Relaxed structures from a DFT study of As on O's site in HfO2 (P21/c)

They can include metastable forms and reference structures, such as a clean host or a free molecule. Learned potentials proposed many of the starting structures, and made any amorphous part.

A periodic cell (AsHf48O95, charge +1), relaxed in HSE06:
144
Lattice="-4.2463 10.3485 -5.2284 4.2463 10.3485 5.2284 11.134 -5.1742 -5.2284" pbc="T T T"
Hf 7.751 7.586 -8.979
O 6.3 6.367 -7.957
O 6.624 3.827 -7.754
O 6.746 9.062 -7.699
O 8.51 1.714 -7.039
O 3.429 6.862 -7.049
Hf 0.005 7.995 -6.75
Hf 5.137 7.968 -6.71
Hf 7.335 0.196 -6.325
Hf 7.149 5.178 -6.314
Hf 2.222 5.388 -6.318
Hf 2.207 10.556 -6.328
Hf 7.369 10.607 -6.321
O 9.218 9.707 -6.17
O 9.037 4.34 -6.097
O 9.066 -0.873 -6.025
O 3.92 4.263 -6.014
O 3.894 9.447 -6.034
O -1.194 9.489 -6.003
As 8.304 7.423 -5.836
O 11.011 6.493 -5.353
O 10.899 -3.825 -5.34
O 5.763 1.31 -5.349
O 10.895 1.326 -5.346
O 5.651 6.439 -5.298
O 0.648 6.51 -5.349
O 0.632 11.675 -5.342
O 5.757 11.72 -5.345
O 10.932 11.717 -5.329
O 6.206 3.801 -5.1
O 1.12 9.022 -5.115
O 6.134 9.111 -5.08
O 8.099 6.005 -4.503
O 2.945 11.239 -4.457
O 8.077 0.861 -4.426
O 2.924 6.031 -4.407
O 8.078 11.233 -4.442
O -2.198 11.213 -4.328
Hf 9.854 4.921 -4.163
Hf 9.799 10.158 -4.167
Hf 9.778 15.287 -4.16
Hf 9.788 -0.206 -4.139
Hf 4.634 4.962 -4.105
Hf -0.451 10.145 -4.132
Hf 4.63 10.15 -4.126
Hf 6.895 2.349 -3.687
Hf 12.036 2.371 -3.703
Hf 12.06 7.536 -3.691
Hf 1.765 7.552 -3.701
Hf 6.849 7.631 -3.686
Hf 1.817 12.742 -3.745
Hf 6.861 12.722 -3.722
Hf 12.031 12.712 -3.705
O 8.667 -1.732 -3.393
O 3.465 3.458 -3.377
O 8.613 3.476 -3.445
O -1.63 8.623 -3.427
O 3.475 8.637 -3.394
O 3.525 13.809 -3.431
O 8.58 13.802 -3.425
O 8.574 8.74 -3.35
O -1.603 13.709 -3.326
O 10.45 6.419 -2.764
O 10.457 1.241 -2.729
O 5.324 1.253 -2.726
O 0.2 6.441 -2.728
O 5.306 6.432 -2.7
O 0.235 11.643 -2.729
O 5.306 11.602 -2.723
O 10.445 11.572 -2.737
O 5.345 16.789 -2.732
O 0.805 14.363 -2.557
O 5.817 -1.259 -2.509
O 0.682 3.928 -2.487
O 5.802 3.917 -2.501
O 10.93 3.918 -2.525
O 0.675 9.112 -2.507
O 5.79 9.084 -2.482
O 10.944 9.069 -2.515
O 5.814 14.269 -2.503
O 7.664 6.854 -1.876
O 2.506 1.708 -1.781
O 7.649 1.709 -1.825
O 12.723 1.808 -1.797
O 2.504 6.887 -1.793
O 12.77 6.891 -1.817
O 7.616 12.015 -1.844
O 2.515 12.089 -1.817
O 2.538 17.261 -1.817
Hf -0.893 2.802 -1.536
Hf 4.227 2.797 -1.515
Hf 9.357 2.813 -1.534
Hf -0.905 7.974 -1.547
Hf 4.229 7.952 -1.511
Hf 9.357 7.984 -1.537
Hf 9.288 13.079 -1.541
Hf -0.567 13.205 -1.513
Hf 4.247 13.159 -1.522
Hf 1.33 0.209 -1.064
Hf 1.33 5.393 -1.083
Hf 6.461 5.393 -1.095
Hf 11.581 5.393 -1.097
Hf 1.394 10.547 -1.095
Hf 6.443 10.544 -1.07
Hf 1.383 15.801 -1.079
O 3.029 4.278 -0.753
O 8.172 4.296 -0.804
O 13.314 4.326 -0.818
O 8.154 9.438 -0.762
O 3.081 9.473 -0.796
O 3.076 14.669 -0.807
O 4.874 6.484 -0.092
O 10.024 6.511 -0.125
O 4.889 11.672 -0.108
O 0.242 3.837 0.124
O 5.362 3.84 0.098
O 10.496 3.866 0.097
O 0.232 9.004 0.093
O 5.374 9.001 0.124
O 10.502 9.015 0.11
O 0.314 14.211 0.112
O 5.374 14.181 0.119
O 0.236 19.382 0.122
O 2.055 6.009 0.843
O 7.218 6.074 0.78
O 12.34 6.058 0.786
O 2.111 11.205 0.815
O 7.21 11.236 0.797
O 2.104 16.406 0.806
Hf 3.784 4.952 1.104
Hf 8.931 4.979 1.077
Hf 3.814 10.132 1.104
Hf 8.917 10.123 1.087
Hf 3.815 15.31 1.086
Hf 6.024 7.55 1.53
Hf 11.168 7.549 1.531
Hf 6.016 12.713 1.542
O 2.627 8.619 1.793
O 7.73 8.656 1.84
O 2.631 13.807 1.81
O 4.443 6.46 2.511
O 4.451 11.607 2.514
O 4.932 9.107 2.743
Hf 3.357 7.983 3.696

A periodic cell (AsHf48O95, charge -1), relaxed in HSE06:
144
Lattice="-4.2463 10.3485 -5.2284 4.2463 10.3485 5.2284 11.134 -5.1742 -5.2284" pbc="T T T"
Hf 7.793 7.601 -8.921
O 6.163 6.366 -7.993
O 6.611 9.214 -7.82
O 6.629 3.839 -7.724
O 8.514 1.711 -7.024
O 3.406 6.877 -7.035
Hf 5.193 7.938 -6.763
Hf -0.003 7.991 -6.748
Hf 7.329 0.194 -6.321
Hf 2.222 5.391 -6.318
As 8.183 7.382 -6.319
Hf 2.226 10.534 -6.304
Hf 7.416 10.547 -6.338
Hf 7.156 5.159 -6.219
O 9.361 9.836 -6.161
O 9.061 -0.872 -6.041
O 3.906 4.267 -6.022
O 8.997 4.281 -6.006
O 3.92 9.439 -6.041
O -1.2 9.483 -6
O 5.744 1.284 -5.353
O 5.791 11.67 -5.356
O 10.886 -3.828 -5.344
O 10.888 1.339 -5.342
O 5.605 6.413 -5.3
O 0.64 6.515 -5.345
O 10.979 6.52 -5.324
O 0.638 11.674 -5.329
O 10.962 11.757 -5.307
O 6.14 3.731 -5.066
O 1.112 9.02 -5.103
O 6.185 9.05 -5.106
O 8.029 0.823 -4.408
O 2.899 6.005 -4.388
O -2.188 11.228 -4.36
O 2.952 11.209 -4.428
O 8.069 11.179 -4.413
Hf 9.821 10.16 -4.164
Hf 9.783 -0.194 -4.15
Hf 4.634 4.956 -4.091
Hf 9.726 4.956 -4.123
O 7.841 5.692 -4.101
Hf 4.67 10.109 -4.147
Hf -0.457 10.156 -4.123
Hf 9.775 15.298 -4.146
Hf 6.948 7.504 -3.781
Hf 6.893 2.334 -3.666
Hf 12.015 2.398 -3.704
Hf 1.763 7.547 -3.691
Hf 12.045 7.535 -3.688
Hf 1.806 12.731 -3.73
Hf 6.871 12.702 -3.728
Hf 12.031 12.731 -3.685
O 8.649 8.63 -3.456
O 8.625 -1.744 -3.431
O 8.675 3.321 -3.447
O 3.47 3.433 -3.386
O 3.477 8.624 -3.411
O -1.641 8.653 -3.392
O -1.546 13.765 -3.434
O 3.53 13.79 -3.446
O 8.593 13.774 -3.434
O 5.319 1.236 -2.715
O 10.467 1.291 -2.734
O 0.195 6.44 -2.718
O 5.302 6.425 -2.705
O 10.433 6.44 -2.74
O 0.226 11.645 -2.714
O 5.306 11.597 -2.736
O 10.449 11.585 -2.728
O 5.323 16.777 -2.728
O 0.81 14.365 -2.555
O 5.805 -1.265 -2.499
O 0.687 3.927 -2.494
O 5.795 3.902 -2.484
O 10.913 3.952 -2.518
O 0.669 9.115 -2.494
O 5.802 9.082 -2.512
O 10.951 9.084 -2.508
O 5.814 14.265 -2.508
O 2.503 1.713 -1.781
O 7.631 1.711 -1.778
O 12.714 1.818 -1.784
O 2.503 6.904 -1.792
O 12.763 6.895 -1.807
O 7.612 6.96 -1.788
O 7.601 12.032 -1.832
O 2.511 12.092 -1.804
O 2.53 17.263 -1.817
Hf -0.886 2.805 -1.522
Hf 4.23 2.797 -1.506
Hf 9.378 2.776 -1.533
Hf -0.903 7.988 -1.515
Hf 4.25 7.961 -1.538
Hf 9.352 7.981 -1.54
Hf 9.287 13.082 -1.529
Hf -0.644 13.24 -1.506
Hf 4.244 13.155 -1.529
Hf 1.319 0.222 -1.057
Hf 1.332 5.395 -1.076
Hf 6.48 5.402 -1.119
Hf 11.572 5.395 -1.097
Hf 6.436 10.534 -1.095
Hf 1.36 10.56 -1.069
Hf 1.368 15.797 -1.075
O 3.059 4.323 -0.801
O 8.2 4.322 -0.843
O 13.311 4.333 -0.827
O 3.073 9.479 -0.802
O 8.178 9.489 -0.811
O 3.08 14.68 -0.814
O 4.894 6.504 -0.106
O 10.004 6.504 -0.126
O 4.886 11.672 -0.119
O 5.375 3.84 0.096
O 10.493 3.837 0.1
O 0.249 3.856 0.105
O 0.217 9.026 0.102
O 5.378 9.007 0.114
O 10.484 8.999 0.109
O 0.337 14.213 0.125
O 5.366 14.175 0.116
O 0.239 19.4 0.133
O 2.061 6.04 0.832
O 7.202 6.04 0.799
O 12.297 6.022 0.798
O 2.11 11.213 0.821
O 7.194 11.215 0.801
O 2.111 16.418 0.816
Hf 3.807 4.977 1.085
Hf 8.93 4.969 1.07
Hf 3.81 10.13 1.094
Hf 8.917 10.128 1.079
Hf 3.81 15.307 1.09
Hf 6.025 7.546 1.523
Hf 11.161 7.544 1.538
Hf 6.016 12.709 1.536
O 2.624 8.632 1.8
O 7.735 8.64 1.817
O 2.634 13.802 1.808
O 4.442 6.471 2.51
O 4.449 11.607 2.507
O 4.934 9.109 2.739
Hf 3.351 7.992 3.702

A periodic cell (AsHf48O95, charge +1), relaxed in DD-r2SCAN (22% exact exchange):
144
Lattice="-4.2408 10.328 -5.2028 4.2408 10.328 5.2028 11.0645 -5.164 -5.2028" pbc="T T T"
Hf 7.684 7.571 -8.938
O 6.232 6.357 -7.914
O 6.572 3.822 -7.722
O 6.697 9.044 -7.664
O 8.433 1.73 -6.986
O 3.376 6.868 -6.996
Hf 5.091 7.949 -6.678
Hf -0.015 7.976 -6.715
Hf 7.279 0.193 -6.293
Hf 7.094 5.165 -6.289
Hf 2.189 5.374 -6.286
Hf 2.175 10.532 -6.296
Hf 7.315 10.58 -6.288
O 9.173 9.704 -6.151
O 8.982 4.344 -6.079
O 9.017 -0.851 -6.012
O 3.896 4.275 -6.001
O 3.869 9.448 -6.022
O -1.194 9.49 -5.99
As 8.242 7.392 -5.82
O 10.822 -3.817 -5.309
O 5.712 1.309 -5.316
O 10.818 1.327 -5.313
O 5.602 6.429 -5.266
O 0.622 6.5 -5.316
O 10.935 6.484 -5.321
O 0.606 11.655 -5.311
O 5.705 11.697 -5.313
O 10.858 11.698 -5.296
O 6.164 3.791 -5.076
O 1.104 9.003 -5.093
O 6.093 9.093 -5.059
O 8.048 6 -4.48
O 8.011 0.843 -4.386
O 2.88 5.999 -4.365
O 2.899 11.194 -4.414
O 8.012 11.193 -4.405
O -2.214 11.173 -4.292
Hf 9.729 -0.202 -4.116
Hf 9.797 4.916 -4.143
Hf 4.598 4.955 -4.083
Hf -0.461 10.129 -4.11
Hf 4.597 10.134 -4.104
Hf 9.741 10.141 -4.145
Hf 9.717 15.26 -4.14
Hf 6.847 2.349 -3.667
Hf 11.964 2.369 -3.684
Hf 1.743 7.541 -3.682
Hf 11.989 7.524 -3.671
Hf 6.803 7.62 -3.67
Hf 1.795 12.72 -3.726
Hf 6.814 12.699 -3.704
Hf 11.96 12.691 -3.687
O 8.627 -1.748 -3.394
O 3.452 3.43 -3.378
O 8.568 3.459 -3.441
O -1.619 8.587 -3.427
O 3.462 8.599 -3.396
O 3.511 13.761 -3.43
O 8.54 13.755 -3.426
O 8.531 8.71 -3.342
O -1.6 13.67 -3.321
O 5.282 1.249 -2.707
O 10.39 1.236 -2.709
O 0.183 6.426 -2.708
O 5.266 6.418 -2.683
O 10.383 6.406 -2.745
O 10.379 11.549 -2.717
O 0.221 11.616 -2.712
O 5.264 11.578 -2.703
O 5.302 16.755 -2.712
O 5.785 -1.254 -2.5
O 0.676 3.923 -2.479
O 5.77 3.912 -2.492
O 10.874 3.913 -2.518
O 0.669 9.095 -2.498
O 5.757 9.069 -2.473
O 10.889 9.054 -2.506
O 5.784 14.244 -2.495
O 0.797 14.336 -2.548
O 7.61 6.853 -1.854
O 2.472 1.725 -1.753
O 7.591 1.726 -1.797
O 12.639 1.823 -1.769
O 2.47 6.895 -1.763
O 12.686 6.899 -1.788
O 7.559 12.01 -1.817
O 2.478 12.09 -1.786
O 2.503 17.249 -1.787
Hf -0.893 2.794 -1.526
Hf 4.201 2.789 -1.506
Hf 9.307 2.804 -1.524
Hf 4.204 7.934 -1.501
Hf -0.905 7.955 -1.538
Hf 9.307 7.966 -1.528
Hf 9.239 13.05 -1.531
Hf 4.221 13.13 -1.513
Hf -0.569 13.18 -1.504
Hf 1.317 0.204 -1.06
Hf 1.317 5.38 -1.077
Hf 6.423 5.379 -1.087
Hf 11.518 5.38 -1.092
Hf 1.38 10.524 -1.091
Hf 6.405 10.521 -1.064
Hf 1.37 15.767 -1.073
O 3.024 4.29 -0.765
O 8.141 4.304 -0.813
O 13.259 4.338 -0.833
O 8.121 9.436 -0.771
O 3.08 9.48 -0.812
O 3.072 14.663 -0.82
O 4.842 6.473 -0.086
O 9.967 6.5 -0.118
O 4.856 11.652 -0.1
O 0.245 3.828 0.118
O 5.339 3.831 0.095
O 10.45 3.856 0.092
O 0.237 8.986 0.088
O 5.351 8.981 0.121
O 10.455 8.996 0.106
O 0.319 14.181 0.11
O 5.353 14.151 0.114
O 0.239 19.342 0.117
O 7.17 6.043 0.796
O 12.265 6.026 0.8
O 2.085 11.159 0.833
O 7.16 11.194 0.812
O 2.08 16.352 0.822
O 2.03 5.976 0.858
Hf 3.767 4.947 1.101
Hf 8.89 4.972 1.074
Hf 3.798 10.115 1.1
Hf 8.876 10.106 1.084
Hf 3.801 15.283 1.082
Hf 5.995 7.538 1.524
Hf 11.114 7.537 1.523
Hf 5.987 12.692 1.535
O 2.633 8.579 1.765
O 7.709 8.619 1.817
O 2.639 13.758 1.783
O 4.421 6.444 2.505
O 4.428 11.581 2.507
O 4.92 9.09 2.725
Hf 3.35 7.963 3.68

A periodic cell (AsHf48O95, charge -1), relaxed in DD-r2SCAN (22% exact exchange):
144
Lattice="-4.2408 10.328 -5.2028 4.2408 10.328 5.2028 11.0645 -5.164 -5.2028" pbc="T T T"
Hf 7.73 7.59 -8.877
O 6.103 6.354 -7.945
O 6.562 9.198 -7.783
O 6.58 3.838 -7.691
O 8.439 1.729 -6.973
O 3.355 6.887 -6.983
Hf 5.144 7.926 -6.728
Hf -0.019 7.975 -6.715
Hf 7.274 0.195 -6.289
Hf 2.191 5.381 -6.287
As 8.133 7.364 -6.29
Hf 2.194 10.517 -6.275
Hf 7.361 10.525 -6.307
Hf 7.101 5.156 -6.192
O 9.305 9.828 -6.145
O 9.014 -0.846 -6.027
O 3.884 4.283 -6.01
O 8.942 4.289 -5.985
O 3.895 9.445 -6.03
O -1.198 9.486 -5.988
O 10.812 -3.816 -5.31
O 5.697 1.289 -5.32
O 10.814 1.343 -5.309
O 5.56 6.412 -5.269
O 0.617 6.509 -5.312
O 10.908 6.51 -5.292
O 0.614 11.658 -5.3
O 5.741 11.652 -5.324
O 10.887 11.737 -5.275
O 1.098 9.005 -5.082
O 6.144 9.037 -5.086
O 6.1 3.727 -5.046
O 7.965 0.806 -4.367
O 8.007 11.143 -4.378
O 2.911 11.172 -4.389
O 2.859 5.979 -4.349
O -2.199 11.193 -4.327
Hf 9.726 -0.187 -4.128
Hf 4.6 4.953 -4.069
Hf 9.666 4.956 -4.102
O 7.781 5.679 -4.061
Hf -0.464 10.143 -4.103
Hf 4.638 10.098 -4.126
Hf 9.764 10.146 -4.143
Hf 9.717 15.274 -4.126
Hf 6.901 7.499 -3.76
Hf 11.944 2.401 -3.685
Hf 1.743 7.541 -3.672
Hf 11.976 7.527 -3.669
Hf 1.787 12.713 -3.714
Hf 6.827 12.684 -3.71
Hf 11.961 12.712 -3.667
Hf 6.849 2.339 -3.649
O 8.587 -1.757 -3.433
O 8.635 3.304 -3.446
O 3.458 3.41 -3.388
O -1.63 8.623 -3.389
O 3.465 8.592 -3.411
O 8.607 8.605 -3.446
O -1.536 13.725 -3.433
O 3.518 13.746 -3.447
O 8.556 13.731 -3.435
O 5.279 1.237 -2.696
O 10.404 1.288 -2.714
O 0.18 6.429 -2.699
O 5.264 6.415 -2.688
O 10.369 6.431 -2.72
O 0.216 11.621 -2.698
O 5.268 11.575 -2.717
O 10.384 11.564 -2.709
O 5.283 16.745 -2.709
O 5.776 -1.256 -2.492
O 0.683 3.925 -2.487
O 5.764 3.9 -2.476
O 10.858 3.951 -2.511
O 0.665 9.102 -2.485
O 5.775 9.068 -2.506
O 10.897 9.073 -2.5
O 5.786 14.243 -2.5
O 0.806 14.342 -2.548
O 2.473 1.733 -1.756
O 7.575 1.734 -1.752
O 12.633 1.837 -1.756
O 2.473 6.915 -1.765
O 12.683 6.906 -1.778
O 7.557 6.969 -1.761
O 7.545 12.033 -1.805
O 2.48 12.092 -1.777
O 2.5 17.251 -1.792
Hf -0.884 2.801 -1.512
Hf 4.206 2.793 -1.498
Hf 9.329 2.772 -1.525
Hf 4.228 7.947 -1.529
Hf -0.902 7.974 -1.504
Hf 9.303 7.968 -1.53
Hf 4.221 13.13 -1.521
Hf 9.241 13.058 -1.521
Hf -0.639 13.212 -1.5
Hf 1.309 0.222 -1.053
Hf 1.321 5.386 -1.071
Hf 6.446 5.391 -1.115
Hf 11.512 5.385 -1.092
Hf 1.35 10.539 -1.063
Hf 6.402 10.514 -1.091
Hf 1.358 15.766 -1.071
O 8.172 4.336 -0.855
O 3.056 4.338 -0.814
O 13.259 4.349 -0.841
O 3.072 9.485 -0.815
O 8.15 9.494 -0.821
O 3.076 14.673 -0.826
O 4.865 6.497 -0.101
O 9.95 6.498 -0.118
O 4.857 11.655 -0.112
O 5.356 3.835 0.091
O 10.449 3.831 0.094
O 0.254 3.851 0.101
O 0.222 9.01 0.098
O 5.358 8.991 0.108
O 10.44 8.984 0.104
O 0.341 14.186 0.121
O 5.347 14.15 0.11
O 0.244 19.362 0.127
O 2.04 6.013 0.846
O 7.158 6.013 0.811
O 12.225 5.993 0.812
O 2.09 11.174 0.836
O 7.148 11.177 0.815
O 2.09 16.37 0.828
Hf 3.793 4.975 1.081
Hf 8.892 4.966 1.066
Hf 3.797 10.116 1.09
Hf 8.878 10.116 1.077
Hf 3.797 15.285 1.086
Hf 6 7.537 1.514
Hf 11.109 7.536 1.529
Hf 5.989 12.691 1.528
O 2.63 8.598 1.775
O 7.718 8.606 1.792
O 2.641 13.76 1.783
O 4.424 6.459 2.503
O 4.429 11.585 2.502
O 4.925 9.095 2.72
Hf 3.347 7.975 3.686

A periodic cell (AsHf48O95, charge +1), relaxed in r2SCAN:
144
Lattice="-4.2421 10.3633 -5.2226 4.2421 10.3633 5.2226 11.0983 -5.1817 -5.2226" pbc="T T T"
Hf 7.716 7.594 -8.97
O 6.259 6.378 -7.945
O 6.605 3.835 -7.75
O 6.725 9.078 -7.693
O 8.465 1.736 -7.011
O 3.395 6.892 -7.021
Hf -0.002 8.008 -6.739
Hf 5.114 7.981 -6.702
Hf 7.304 0.199 -6.319
Hf 7.119 5.189 -6.31
Hf 2.202 5.397 -6.311
Hf 2.189 10.574 -6.322
Hf 7.337 10.622 -6.315
O 9.191 9.73 -6.177
O 9.012 4.363 -6.108
O 9.046 -0.854 -6.037
O 3.912 4.29 -6.027
O -1.189 9.523 -6.015
O 3.887 9.482 -6.047
As 8.275 7.431 -5.839
O 10.852 -3.83 -5.331
O 5.731 1.315 -5.339
O 10.847 1.331 -5.336
O 0.627 6.523 -5.339
O 5.616 6.455 -5.288
O 10.967 6.503 -5.343
O 0.612 11.695 -5.334
O 5.722 11.739 -5.335
O 10.885 11.736 -5.321
O 6.19 3.805 -5.095
O 1.119 9.033 -5.111
O 6.12 9.126 -5.076
O 8.065 6.006 -4.483
O 8.038 0.844 -4.4
O 2.895 6.019 -4.379
O 2.915 11.233 -4.43
O 8.04 11.233 -4.421
O -2.209 11.212 -4.308
Hf 9.827 4.929 -4.157
Hf 9.771 10.171 -4.159
Hf 9.749 15.307 -4.153
Hf 9.759 -0.209 -4.13
Hf 4.618 4.969 -4.097
Hf -0.455 10.158 -4.126
Hf 4.615 10.163 -4.117
Hf 6.868 2.352 -3.683
Hf 11.996 2.373 -3.7
Hf 12.021 7.545 -3.687
Hf 1.75 7.562 -3.698
Hf 6.824 7.641 -3.684
Hf 6.834 12.738 -3.72
Hf 11.991 12.729 -3.703
Hf 1.803 12.759 -3.742
O 8.594 3.467 -3.458
O 8.648 -1.755 -3.409
O 3.464 3.442 -3.394
O -1.619 8.615 -3.443
O 3.473 8.628 -3.411
O 8.552 8.744 -3.353
O 3.523 13.808 -3.446
O 8.564 13.803 -3.441
O -1.597 13.719 -3.338
O 10.408 6.428 -2.758
O 10.415 1.241 -2.721
O 5.296 1.253 -2.719
O 0.184 6.448 -2.721
O 5.279 6.439 -2.695
O 5.278 11.617 -2.715
O 10.403 11.588 -2.73
O 0.222 11.654 -2.724
O 5.315 16.811 -2.725
O 0.807 14.386 -2.556
O 5.806 -1.258 -2.507
O 0.685 3.937 -2.487
O 5.792 3.927 -2.5
O 10.907 3.928 -2.524
O 0.678 9.126 -2.506
O 5.778 9.1 -2.48
O 10.921 9.086 -2.513
O 5.804 14.293 -2.502
O 7.631 6.879 -1.855
O 2.483 1.732 -1.759
O 7.613 1.733 -1.803
O 12.675 1.828 -1.776
O 2.48 6.919 -1.768
O 12.72 6.922 -1.793
O 2.49 12.129 -1.792
O 7.582 12.051 -1.821
O 2.513 17.308 -1.791
Hf -0.891 2.809 -1.53
Hf 4.215 2.803 -1.511
Hf 9.333 2.819 -1.529
Hf -0.904 7.988 -1.542
Hf 4.219 7.965 -1.505
Hf 9.333 7.999 -1.531
Hf 9.265 13.101 -1.536
Hf -0.564 13.221 -1.512
Hf 4.235 13.18 -1.517
Hf 1.32 0.211 -1.065
Hf 1.32 5.404 -1.083
Hf 6.438 5.402 -1.093
Hf 11.544 5.403 -1.098
Hf 1.386 10.562 -1.097
Hf 6.42 10.561 -1.069
Hf 1.372 15.824 -1.079
O 3.031 4.306 -0.772
O 8.16 4.32 -0.819
O 13.289 4.353 -0.837
O 3.087 9.511 -0.816
O 8.14 9.47 -0.775
O 3.078 14.711 -0.825
O 4.851 6.496 -0.088
O 9.987 6.523 -0.12
O 4.864 11.692 -0.103
O 0.249 3.84 0.12
O 5.356 3.843 0.097
O 10.478 3.869 0.095
O 0.24 9.016 0.09
O 5.368 9.01 0.123
O 10.483 9.026 0.108
O 0.319 14.228 0.112
O 5.368 14.199 0.116
O 0.244 19.406 0.119
O 12.295 6.047 0.806
O 7.187 6.063 0.802
O 2.091 11.197 0.838
O 7.177 11.232 0.818
O 2.083 16.406 0.828
O 2.036 5.998 0.862
Hf 3.775 4.959 1.106
Hf 8.911 4.984 1.079
Hf 3.807 10.145 1.106
Hf 8.896 10.136 1.09
Hf 3.809 15.331 1.088
Hf 6.005 7.558 1.528
Hf 11.135 7.558 1.527
Hf 5.997 12.731 1.539
O 2.634 8.61 1.77
O 7.722 8.648 1.821
O 2.64 13.806 1.788
O 4.423 6.466 2.512
O 4.431 11.62 2.515
O 4.931 9.122 2.737
Hf 3.354 7.996 3.695

A periodic cell (AsHf48O95, charge -1), relaxed in r2SCAN:
144
Lattice="-4.2421 10.3633 -5.2226 4.2421 10.3633 5.2226 11.0983 -5.1817 -5.2226" pbc="T T T"
Hf 7.763 7.61 -8.912
O 6.124 6.372 -7.977
O 6.598 9.231 -7.807
O 6.612 3.849 -7.722
O 8.472 1.732 -7
O 3.378 6.911 -7.008
Hf 5.174 7.956 -6.752
Hf -0.006 8.008 -6.739
Hf 7.3 0.2 -6.316
Hf 2.206 5.405 -6.312
As 8.166 7.377 -6.317
Hf 2.21 10.556 -6.299
Hf 7.383 10.575 -6.333
Hf 7.119 5.174 -6.221
O 9.322 9.855 -6.165
O 9.042 -0.85 -6.051
O 3.915 9.477 -6.054
O 3.903 4.298 -6.035
O 8.967 4.3 -6.008
O -1.193 9.518 -6.013
O 10.842 -3.829 -5.332
O 5.716 1.293 -5.343
O 10.843 1.348 -5.332
O 5.577 6.435 -5.288
O 0.623 6.532 -5.335
O 10.937 6.531 -5.314
O 0.621 11.698 -5.322
O 5.757 11.695 -5.346
O 10.915 11.778 -5.3
O 6.126 3.739 -5.06
O 1.113 9.035 -5.1
O 6.175 9.068 -5.104
O 7.993 0.808 -4.382
O 2.875 5.999 -4.363
O 2.927 11.21 -4.403
O 8.032 11.186 -4.391
O -2.194 11.232 -4.344
Hf 9.791 10.176 -4.159
Hf 9.758 -0.192 -4.142
Hf 4.62 4.966 -4.081
Hf 9.695 4.968 -4.116
O 7.811 5.703 -4.075
Hf 4.657 10.127 -4.14
Hf -0.456 10.173 -4.118
Hf 9.747 15.32 -4.142
Hf 6.922 7.521 -3.774
Hf 6.869 2.34 -3.664
Hf 11.977 2.405 -3.703
Hf 12.007 7.549 -3.685
Hf 1.751 7.561 -3.688
Hf 6.844 12.725 -3.725
Hf 1.795 12.752 -3.729
Hf 11.993 12.75 -3.684
O 8.656 3.317 -3.458
O 8.63 8.635 -3.462
O 3.529 13.795 -3.461
O 8.614 -1.763 -3.446
O 3.469 3.422 -3.403
O 3.477 8.62 -3.427
O -1.631 8.652 -3.405
O -1.538 13.774 -3.447
O 8.578 13.78 -3.449
O 5.292 1.24 -2.708
O 10.429 1.294 -2.726
O 0.181 6.45 -2.711
O 5.277 6.437 -2.698
O 10.393 6.453 -2.733
O 5.28 11.613 -2.729
O 10.408 11.603 -2.722
O 0.216 11.661 -2.71
O 5.298 16.802 -2.721
O 0.814 14.393 -2.556
O 5.798 -1.26 -2.499
O 0.693 3.939 -2.494
O 5.785 3.915 -2.483
O 10.89 3.965 -2.519
O 0.674 9.134 -2.493
O 5.796 9.1 -2.514
O 10.929 9.104 -2.508
O 5.806 14.293 -2.507
O 2.484 1.739 -1.761
O 7.597 1.739 -1.756
O 12.669 1.845 -1.763
O 2.483 6.939 -1.77
O 12.717 6.929 -1.785
O 7.579 6.992 -1.766
O 2.491 12.133 -1.783
O 7.566 12.075 -1.809
O 2.511 17.31 -1.796
Hf -0.881 2.815 -1.516
Hf 4.221 2.807 -1.502
Hf 9.353 2.789 -1.529
Hf -0.901 8.006 -1.509
Hf 4.241 7.978 -1.533
Hf 9.329 8 -1.533
Hf 9.265 13.106 -1.525
Hf 4.234 13.18 -1.524
Hf -0.639 13.259 -1.505
Hf 1.312 0.228 -1.059
Hf 1.324 5.409 -1.077
Hf 6.46 5.415 -1.12
Hf 11.538 5.409 -1.099
Hf 1.353 10.579 -1.069
Hf 6.416 10.554 -1.096
Hf 1.361 15.824 -1.077
O 8.189 4.351 -0.859
O 3.062 4.352 -0.819
O 13.288 4.364 -0.847
O 3.079 9.518 -0.82
O 8.169 9.527 -0.827
O 3.082 14.723 -0.83
O 4.872 6.519 -0.103
O 9.97 6.521 -0.121
O 4.865 11.696 -0.115
O 5.371 3.848 0.094
O 10.476 3.845 0.096
O 0.258 3.864 0.104
O 0.227 9.041 0.1
O 5.374 9.021 0.11
O 10.468 9.014 0.107
O 0.341 14.235 0.122
O 5.363 14.198 0.113
O 0.249 19.427 0.128
O 2.046 6.036 0.85
O 7.175 6.034 0.817
O 12.254 6.014 0.816
O 2.096 11.214 0.841
O 7.165 11.215 0.821
O 2.095 16.425 0.832
Hf 3.802 4.988 1.086
Hf 8.912 4.98 1.073
Hf 3.806 10.147 1.095
Hf 8.899 10.145 1.082
Hf 3.805 15.332 1.091
Hf 6.01 7.559 1.519
Hf 11.133 7.557 1.534
Hf 5.999 12.73 1.533
O 2.632 8.629 1.779
O 7.731 8.635 1.796
O 2.642 13.808 1.788
O 4.425 6.482 2.511
O 4.431 11.625 2.509
O 4.936 9.128 2.732
Hf 3.352 8.01 3.701
